Relaxed structures from a DFT study of randomly placed Ti atoms on Si sites in TiSi (Pnma); 6.2 per 100 lattice sites, or 12% of the Si sites

They can include metastable forms, forms that only their symmetry keeps from distorting, and reference structures, such as a clean host or a free molecule. Many lattices were held, and may come from another functional. Learned potentials proposed many of the starting structures, and made any amorphous part.

A periodic cell (84 Si and 108 Ti atoms), relaxed in PBEsol with the lattice free:
192
Lattice="-12.7594 -0.0069 0.0324 -0.0075 -14.877 -0.0254 -0.0363 0.0264 15.0552" pbc="T T T"
Ti -11.671 -14.025 0.579
Ti -5.22 -10.285 0.645
Ti -11.555 -6.618 0.627
Ti -11.613 -2.735 0.645
Si -9.946 -12.114 0.733
Si -9.739 -8.329 0.694
Si -3.508 -8.347 0.664
Si -9.887 -4.656 0.732
Ti -5.271 -2.802 0.657
Si -3.518 -0.987 0.713
Si -9.829 -0.925 0.721
Ti -5.225 -13.928 0.832
Si -3.291 -12.099 0.756
Ti -5.231 -6.439 0.82
Si -3.398 -4.601 0.766
Ti -11.581 -10.025 0.856
Ti -0.511 -11.97 1.495
Ti -0.263 -4.744 1.705
Si -0.272 -0.932 1.742
Ti -2.146 -14.123 1.828
Si -6.69 -12.086 1.787
Ti -8.466 -10.253 1.815
Si -6.662 -8.379 1.774
Si -6.667 -4.609 1.804
Si -6.682 -0.921 1.819
Ti -8.474 -13.946 1.851
Si -0.271 -8.207 1.923
Ti -8.428 -6.469 1.867
Ti -2.185 -6.539 1.895
Ti -8.465 -2.779 1.88
Ti -2.089 -2.716 1.914
Ti -2.148 -9.982 1.988
Si -12.569 -13.892 3.101
Ti -4.312 -12.131 3.138
Ti -10.669 -8.43 3.102
Ti -4.31 -8.338 3.118
Ti -10.696 -0.885 3.139
Ti -10.747 -12.071 3.151
Si -12.562 -10.234 3.225
Si -6.099 -10.238 3.214
Ti -4.33 -4.594 3.188
Ti -10.603 -4.495 3.165
Si -12.462 -2.736 3.192
Ti -4.346 -0.873 3.155
Si -6.153 -13.932 3.27
Si -6.104 -6.495 3.254
Si -6.113 -2.75 3.258
Ti -12.47 -6.375 3.55
Ti -1.256 -4.388 4.191
Si -9.36 -13.913 4.288
Si -2.914 -13.946 4.274
Ti -1.125 -12.075 4.342
Si -9.305 -10.257 4.269
Si -9.389 -6.512 4.268
Si -2.915 -6.469 4.326
Ti -7.527 -4.64 4.268
Si -9.281 -2.722 4.327
Si -3.02 -2.677 4.326
Ti -1.128 -0.905 4.347
Ti -7.543 -12.087 4.357
Si -3.016 -10.233 4.369
Ti -7.477 -8.357 4.364
Ti -1.211 -8.428 4.431
Ti -7.52 -0.901 4.396
Ti -11.743 -14.046 5.574
Ti -11.715 -10.121 5.644
Ti -5.303 -13.897 5.676
Si -3.459 -12.138 5.733
Ti -5.359 -10.483 5.657
Si -9.828 -8.449 5.666
Ti -5.396 -6.184 5.698
Ti -11.619 -2.778 5.672
Ti -5.301 -2.777 5.721
Si -9.919 -0.884 5.706
Ti -3.893 -8.312 5.763
Si -9.702 -4.632 5.811
Si -3.4 -4.579 5.796
Si -3.534 -0.867 5.765
Ti -9.988 -12.069 5.87
Ti -11.494 -6.623 5.933
Si -0.212 -12.086 6.74
Si -6.497 -8.396 6.737
Ti -0.435 -4.733 6.679
Ti -2.068 -13.948 6.845
Si -6.839 -12.132 6.797
Ti -7.071 -4.606 6.812
Si -6.647 -0.878 6.828
Si -0.278 -0.933 6.783
Ti -8.511 -14.024 6.876
Ti -2.113 -10.267 6.86
Ti -8.427 -10.148 6.888
Si -0.337 -8.391 6.868
Ti -8.488 -6.766 6.889
Ti -2.227 -6.698 6.888
Ti -2.122 -2.645 6.901
Ti -8.538 -2.528 6.944
Ti -4.327 -12.092 8.145
Ti -10.681 -8.472 8.145
Si -12.514 -13.975 8.22
Si -6.142 -13.912 8.245
Si -6.129 -10.276 8.227
Ti -4.362 -4.64 8.18
Ti -10.577 -4.512 8.155
Si -12.501 -2.806 8.213
Ti -10.693 -0.918 8.191
Ti -4.346 -0.891 8.188
Ti -10.757 -12.112 8.347
Si -12.53 -10.255 8.284
Ti -4.338 -8.362 8.314
Si -6.185 -6.483 8.254
Si -6.159 -2.77 8.25
Ti -12.496 -6.428 8.366
Si -9.291 -13.951 9.336
Si -2.934 -13.947 9.269
Ti -1.13 -12.13 9.332
Si -9.296 -10.255 9.341
Si -2.906 -10.25 9.293
Si -9.362 -6.52 9.294
Si -2.845 -6.478 9.328
Si -2.996 -2.751 9.306
Ti -1.144 -0.929 9.346
Ti -7.525 -12.084 9.411
Ti -7.513 -8.406 9.356
Ti -1.122 -8.42 9.427
Ti -7.516 -4.629 9.446
Ti -1.189 -4.474 9.405
Si -9.266 -2.735 9.369
Ti -7.485 -0.892 9.424
Ti -11.66 -13.99 10.636
Ti -5.306 -13.933 10.664
Si -3.489 -12.102 10.712
Ti -11.67 -10.215 10.72
Ti -5.274 -10.229 10.655
Ti -5.294 -6.533 10.688
Si -3.539 -4.633 10.741
Ti -11.64 -2.775 10.681
Ti -5.319 -2.758 10.696
Si -3.51 -0.923 10.734
Si -9.874 -12.103 10.8
Si -9.845 -8.388 10.765
Si -3.449 -8.358 10.764
Ti -11.61 -6.513 10.806
Si -9.846 -4.626 10.771
Si -9.848 -0.917 10.797
Ti -2.129 -13.984 11.849
Si -6.644 -12.089 11.84
Si -0.245 -12.122 11.772
Ti -2.04 -10.27 11.831
Si -6.657 -8.385 11.823
Si -0.282 -4.605 11.779
Si -0.311 -0.968 11.759
Ti -8.45 -13.939 11.908
Ti -8.479 -10.245 11.907
Si -0.265 -8.361 11.916
Ti -8.447 -6.512 11.869
Ti -2.1 -6.449 11.907
Si -6.643 -4.663 11.872
Ti -8.464 -2.766 11.914
Ti -2.122 -2.79 11.895
Si -6.647 -0.883 11.881
Ti -4.31 -1.133 13.133
Si -12.484 -14.073 13.172
Ti -10.711 -12.265 13.178
Ti -4.199 -11.873 13.179
Si -6.126 -10.239 13.245
Ti -4.244 -8.548 13.159
Ti -10.681 -8.212 13.196
Ti -10.685 -4.62 13.203
Ti -4.314 -4.462 13.175
Ti -10.675 -0.948 13.205
Si -12.485 -6.414 13.267
Si -12.496 -2.777 13.272
Si -6.18 -2.776 13.262
Ti -5.869 -13.9 13.383
Ti -5.936 -6.552 13.384
Ti -12.54 -10.298 13.528
Ti -1.279 -12.459 14.126
Si -3.19 -14.034 14.237
Si -9.244 -13.949 14.323
Si -9.483 -10.241 14.281
Si -9.183 -6.456 14.3
Si -3.126 -6.432 14.276
Ti -1.205 -4.617 14.271
Ti -7.57 -12.007 14.397
Ti -2.545 -10.197 14.389
Ti -7.552 -8.478 14.371
Ti -7.492 -4.58 14.424
Si -9.29 -2.778 14.353
Si -2.914 -2.77 14.368
Ti -7.504 -0.933 14.423
Ti -1.193 -0.916 14.357
Ti -1.142 -8.034 14.465

A periodic cell (84 Si and 108 Ti atoms), relaxed in PBEsol with the lattice free:
192
Lattice="-12.7709 0.0055 0.0022 0.0059 -11.1443 -9.987 0.0029 -11.1803 10.026" pbc="T T T"
Ti -12.651 -12.179 -8.518
Ti -1.742 -10.643 -8.297
Si -6.606 -12.049 -8.193
Ti -8.403 -10.195 -8.146
Si -12.401 -10.278 -6.862
Ti -10.739 -8.297 -6.878
Si -12.522 -13.968 -6.75
Si -6.167 -13.993 -6.771
Ti -4.331 -12.314 -6.849
Ti -10.644 -12.124 -6.785
Si -5.941 -10.213 -6.746
Ti -4.527 -7.983 -6.674
Ti -3.179 -10.166 -6.135
Si -9.289 -10.202 -5.751
Si -9.284 -13.971 -5.666
Si -2.819 -13.973 -5.721
Ti -7.5 -12.07 -5.655
Ti -1.067 -12.05 -5.679
Ti -7.492 -8.371 -5.654
Si -9.302 -6.504 -5.717
Ti -2.553 -6.538 -5.722
Ti -1.108 -15.873 -5.615
Ti -7.532 -15.814 -5.636
Ti -1.035 -8.638 -5.62
Ti -5.251 -13.913 -4.363
Si -3.39 -12.052 -4.369
Ti -11.643 -10.219 -4.369
Ti -11.691 -6.569 -4.366
Ti -5.255 -6.277 -4.359
Si -3.436 -15.743 -4.289
Ti -11.643 -13.985 -4.315
Si -9.852 -12.073 -4.275
Ti -5.328 -10.443 -4.327
Si -9.883 -8.393 -4.32
Ti -3.658 -8.434 -4.26
Si -9.833 -15.845 -4.216
Si -6.51 -8.396 -3.276
Ti -0.594 -4.714 -3.322
Ti -6.845 -4.623 -3.269
Si -0.26 -15.834 -3.17
Si -6.675 -15.738 -3.159
Ti -2.013 -13.916 -3.167
Si -6.738 -12.126 -3.211
Si -0.207 -12.089 -3.192
Ti -2.04 -10.275 -3.155
Ti -8.434 -10.19 -3.165
Si -0.278 -8.42 -3.197
Ti -8.361 -17.689 -3.125
Ti -2.147 -17.602 -3.086
Ti -8.515 -13.941 -3.107
Ti -8.475 -6.696 -3.127
Ti -2.177 -6.777 -3.021
Ti -4.222 -15.504 -1.882
Ti -4.29 -12.088 -1.872
Ti -10.647 -11.943 -1.857
Ti -10.666 -8.394 -1.871
Ti -4.299 -4.709 -1.856
Ti -10.671 -19.508 -1.814
Si -12.518 -17.709 -1.756
Ti -10.655 -15.994 -1.829
Si -6.131 -13.884 -1.77
Si -6.118 -10.274 -1.778
Si -12.462 -10.198 -1.775
Si -12.508 -6.532 -1.805
Si -6.136 -6.531 -1.785
Ti -10.679 -4.686 -1.787
Si -12.49 -2.831 -1.82
Ti -5.711 -17.597 -1.716
Ti -4.337 -8.396 -1.698
Si -6.12 -2.817 -1.74
Ti -12.336 -13.957 -1.643
Ti -4.32 -19.783 -1.51
Ti -1.194 -1.002 -0.775
Si -9.246 -21.344 -0.662
Ti -1.185 -19.495 -0.653
Si -9.173 -17.674 -0.707
Si -3.096 -17.668 -0.668
Si -9.419 -13.948 -0.732
Si -2.737 -13.857 -0.744
Si -9.258 -10.213 -0.724
Si -2.894 -10.227 -0.698
Ti -7.478 -8.419 -0.653
Si -9.306 -6.561 -0.68
Ti -7.518 -4.692 -0.67
Si -2.952 -2.873 -0.73
Si -2.87 -21.472 -0.593
Ti -7.394 -19.506 -0.62
Ti -1.143 -15.876 -0.641
Ti -7.518 -15.724 -0.648
Ti -7.54 -12.104 -0.649
Ti -1.062 -11.977 -0.628
Ti -1.105 -8.401 -0.614
Si -2.913 -6.545 -0.631
Ti -1.099 -4.701 -0.609
Si -9.322 -2.784 -0.617
Ti -7.524 -0.943 -0.58
Ti -11.6 -21.11 0.649
Ti -5.269 -13.87 0.619
Ti -5.252 -10.26 0.638
Ti -5.204 -21.439 0.703
Ti -11.652 -17.686 0.684
Si -9.859 -15.822 0.748
Si -3.487 -15.654 0.685
Si -3.44 -12.08 0.719
Si -9.825 -12.036 0.737
Ti -11.645 -10.217 0.668
Si -9.866 -8.423 0.709
Ti -11.658 -6.604 0.658
Ti -5.281 -6.523 0.667
Si -3.499 -4.693 0.746
Ti -11.535 -3.057 0.672
Ti -5.289 -2.848 0.691
Si -3.475 -1.054 0.716
Si -10.015 -0.851 0.748
Si -9.765 -19.46 0.767
Ti -11.57 -13.852 0.812
Si -3.475 -8.395 0.796
Ti -5.211 -17.621 0.863
Ti -9.662 -4.717 0.982
Ti -3.161 -19.625 1.206
Ti -2.014 -17.352 1.739
Si -6.676 -12.077 1.742
Si -6.848 -4.67 1.74
Si -6.618 -19.508 1.833
Si -0.466 -19.493 1.779
Si -6.666 -15.729 1.752
Si -0.17 -15.704 1.767
Si -0.267 -12.028 1.825
Si -6.61 -8.418 1.774
Si -0.319 -8.402 1.802
Si -0.247 -4.752 1.827
Ti -2.038 -2.889 1.834
Ti -8.449 -17.621 1.89
Ti -8.487 -13.923 1.874
Ti -2.014 -13.887 1.879
Ti -8.447 -10.211 1.871
Ti -2.101 -10.248 1.916
Ti -8.424 -6.738 1.876
Ti -2.101 -6.531 1.916
Ti -8.456 -2.572 1.881
Ti -4.306 -12.081 3.124
Ti -10.693 -8.371 3.148
Ti -4.32 -4.64 3.148
Ti -10.719 -15.853 3.187
Ti -4.283 -15.753 3.194
Si -6.088 -13.908 3.206
Ti -10.671 -11.978 3.166
Si -6.089 -10.247 3.209
Ti -4.312 -8.365 3.185
Si -6.116 -6.499 3.178
Si -12.637 -17.663 3.273
Si -6.254 -17.497 3.296
Si -12.387 -13.829 3.27
Si -12.497 -10.188 3.277
Si -12.526 -6.589 3.263
Ti -10.78 -4.716 3.336
Ti -1.065 -15.566 4.217
Ti -7.582 -12.083 4.212
Ti -7.621 -15.669 4.253
Si -9.419 -13.916 4.305
Si -2.925 -13.873 4.302
Si -9.283 -10.167 4.312
Si -9.27 -6.543 4.302
Ti -1.126 -12.036 4.386
Si -3.008 -10.212 4.373
Ti -7.434 -8.373 4.381
Ti -1.199 -8.397 4.378
Si -2.979 -6.542 4.365
Ti -5.358 -6.256 5.567
Ti -5.211 -14.026 5.673
Ti -11.638 -13.924 5.723
Si -3.549 -12.096 5.743
Ti -5.411 -10.438 5.659
Ti -11.633 -10.176 5.689
Si -9.847 -8.336 5.75
Ti -11.662 -6.553 5.662
Si -9.871 -15.876 5.809
Si -3.265 -15.795 5.785
Si -9.798 -12.023 5.794
Ti -3.831 -8.371 5.938
Ti -6.85 -12.218 6.73
Si -0.218 -12.05 6.793
Si -0.389 -8.38 6.775
Si -6.466 -8.338 6.809
Ti -8.632 -13.974 6.948
Ti -2.09 -13.752 6.897
Ti -2.102 -10.308 6.892
Ti -8.439 -10.071 6.89
Ti -10.709 -12.071 8.223
Ti -4.338 -12.135 8.188
Si -6.189 -10.34 8.23
Si -12.512 -10.205 8.251

A periodic cell (84 Si and 108 Ti atoms), relaxed in PBEsol with the lattice free:
192
Lattice="6.3313 -11.2005 -0.0355 12.6567 7.4634 -0.0163 -0.034 0.0282 15.1082" pbc="T T T"
Si 9.175 -0.871 0.516
Ti 7.444 -10.319 0.611
Si 9.224 -8.506 0.649
Ti 13.719 -6.438 0.602
Ti 7.491 -2.883 0.588
Ti 13.769 -2.71 0.614
Ti 13.742 0.99 0.616
Ti 13.768 4.661 0.631
Si 2.899 -4.67 0.736
Si 9.403 -4.676 0.726
Si 15.524 -4.571 0.68
Si 15.573 -0.889 0.679
Ti 7.403 0.985 0.707
Si 9.168 2.909 0.723
Ti 7.509 -6.562 0.807
Si 2.947 -0.975 0.766
Ti 12.041 -4.57 1.664
Si 6.082 -8.432 1.839
Ti 16.927 -2.777 1.844
Si 6.141 -1.01 1.78
Si 12.351 -0.841 1.756
Ti 4.386 0.914 1.786
Ti 10.539 1.023 1.803
Si 12.348 2.843 1.771
Si 12.397 6.544 1.822
Ti 10.547 -6.726 1.851
Ti 4.305 -6.509 1.88
Si 6.149 -4.666 1.88
Ti 4.331 -2.864 1.882
Ti 10.448 -2.546 1.904
Si 6.131 2.821 1.88
Ti 10.584 4.728 1.883
Ti 8.601 -0.759 2.889
Ti 8.533 -4.891 3.099
Ti 14.668 -4.584 3.118
Ti 14.684 -0.874 3.134
Ti 8.449 -8.399 3.158
Si 12.888 -6.396 3.15
Si 12.857 -2.718 3.171
Ti 2.097 -1.024 3.196
Si 12.879 0.976 3.208
Ti 14.708 2.771 3.153
Ti 8.401 2.997 3.158
Si 12.939 4.668 3.247
Si 6.723 -10.287 3.257
Si 6.624 -6.587 3.296
Ti 7.043 -2.752 3.325
Ti 6.709 0.848 3.39
Si 16.077 -2.763 4.247
Ti 11.527 -4.581 4.345
Si 3.464 -2.896 4.312
Si 9.582 -2.795 4.299
Ti 11.404 -0.855 4.312
Ti 3.725 0.877 4.27
Si 16.118 0.916 4.288
Si 9.635 1.046 4.321
Ti 11.509 2.846 4.339
Si 9.77 4.777 4.307
Ti 5.238 -8.438 4.386
Si 9.838 -6.575 4.353
Ti 5.266 -4.7 4.396
Ti 5.322 -1.214 4.42
Ti 5.336 2.956 4.426
Ti 11.563 6.58 4.382
Ti 13.734 -6.449 5.641
Ti 13.708 -2.751 5.616
Ti 8.642 -0.896 5.599
Ti 13.719 0.945 5.631
Ti 7.498 -10.283 5.68
Si 9.286 -8.434 5.734
Ti 7.46 -6.574 5.717
Si 9.245 -4.732 5.719
Si 15.51 -4.592 5.699
Si 2.939 -1.003 5.726
Si 15.497 -0.935 5.706
Si 9.242 2.945 5.749
Ti 13.752 4.624 5.677
Si 2.878 -4.715 5.76
Ti 7.349 -3.118 5.831
Ti 7.35 1.271 5.815
Si 12.275 -0.903 6.701
Si 6.07 -8.429 6.809
Si 12.308 -4.597 6.766
Ti 16.93 -2.78 6.836
Ti 10.482 -2.732 6.818
Si 6.164 -0.979 6.797
Ti 10.479 0.916 6.841
Si 12.279 2.802 6.777
Si 12.398 6.548 6.807
Ti 4.223 -6.62 6.907
Ti 10.565 -6.494 6.929
Si 5.948 -4.808 6.885
Ti 4.263 -2.875 6.915
Ti 4.291 0.879 6.905
Si 5.962 2.924 6.895
Ti 10.577 4.775 6.89
Ti 14.707 -4.578 8.118
Ti 14.657 -0.909 8.133
Si 6.661 -10.266 8.239
Ti 8.431 -8.375 8.191
Si 12.948 -6.429 8.213
Ti 8.353 -4.719 8.159
Si 12.89 -2.762 8.178
Ti 2.095 -0.999 8.16
Si 12.858 0.945 8.197
Ti 14.676 2.745 8.164
Ti 8.352 2.871 8.154
Si 12.909 4.646 8.226
Si 6.593 -6.596 8.292
Si 6.55 -2.885 8.302
Ti 8.355 -0.994 8.257
Si 6.575 0.932 8.264
Si 16.071 -2.745 9.249
Ti 11.474 -0.932 9.194
Si 9.773 -6.51 9.342
Si 9.734 -2.856 9.282
Si 3.414 0.899 9.347
Si 16.065 0.881 9.321
Si 9.676 0.963 9.317
Ti 5.254 2.861 9.343
Ti 5.227 -8.426 9.423
Ti 5.188 -4.738 9.44
Ti 11.534 -4.633 9.366
Si 3.397 -2.865 9.364
Ti 5.187 -1.004 9.393
Ti 11.467 2.818 9.375
Si 9.724 4.724 9.352
Ti 11.577 6.568 9.396
Ti 13.708 -2.735 10.645
Ti 7.381 0.591 10.632
Ti 13.67 4.441 10.643
Ti 7.406 -10.053 10.672
Ti 7.444 -6.588 10.69
Ti 13.696 -6.298 10.659
Si 9.136 -4.671 10.712
Si 15.525 -4.571 10.704
Ti 7.418 -2.805 10.697
Ti 13.676 0.965 10.678
Si 9.374 -8.393 10.787
Si 2.858 -4.74 10.774
Ti 2.577 -0.977 10.829
Si 9.356 -0.999 10.757
Si 15.459 -0.912 10.782
Ti 8.825 2.822 10.785
Ti 16.992 -2.783 11.703
Ti 12.001 -0.844 11.745
Si 12.381 -4.563 11.818
Ti 5.922 2.749 11.776
Si 12.23 2.823 11.84
Si 12.527 6.526 11.778
Si 6.065 -8.336 11.908
Ti 4.264 -6.54 11.94
Ti 10.525 -6.363 11.946
Si 6.083 -4.714 11.875
Ti 10.505 -2.961 11.945
Ti 4.228 -2.901 11.921
Si 5.963 -1.033 11.869
Ti 4.15 0.704 11.933
Ti 10.359 1.167 11.926
Ti 10.55 4.765 11.917
Ti 8.449 -1.069 13.113
Ti 8.456 -8.666 13.163
Si 12.86 -6.451 13.193
Ti 14.691 -4.597 13.196
Ti 8.475 -4.458 13.177
Ti 14.627 -0.799 13.22
Ti 6.753 0.972 13.247
Ti 14.676 2.802 13.216
Si 6.451 -10.269 13.317
Si 6.572 -2.827 13.273
Si 12.911 -2.693 13.254
Si 12.82 1.005 13.258
Ti 8.381 3.093 13.301
Si 12.914 4.641 13.268
Ti 6.961 -6.527 13.38
Ti 2.011 -0.903 13.395
Ti 16.318 -2.704 14.232
Si 9.581 -6.553 14.31
Ti 11.488 -4.658 14.266
Si 9.595 1.051 14.313
Si 3.444 -2.821 14.398
Si 9.827 -2.749 14.409
Ti 11.514 -0.819 14.424
Si 3.587 0.882 14.402
Si 16.091 0.997 14.364
Si 9.747 4.803 14.432
Ti 5.311 -8.172 14.497
Ti 5.252 -4.673 14.474
Ti 5.239 -1.025 14.452
Ti 5.203 2.934 14.487
Ti 11.472 2.872 14.456
Ti 11.617 6.427 14.483
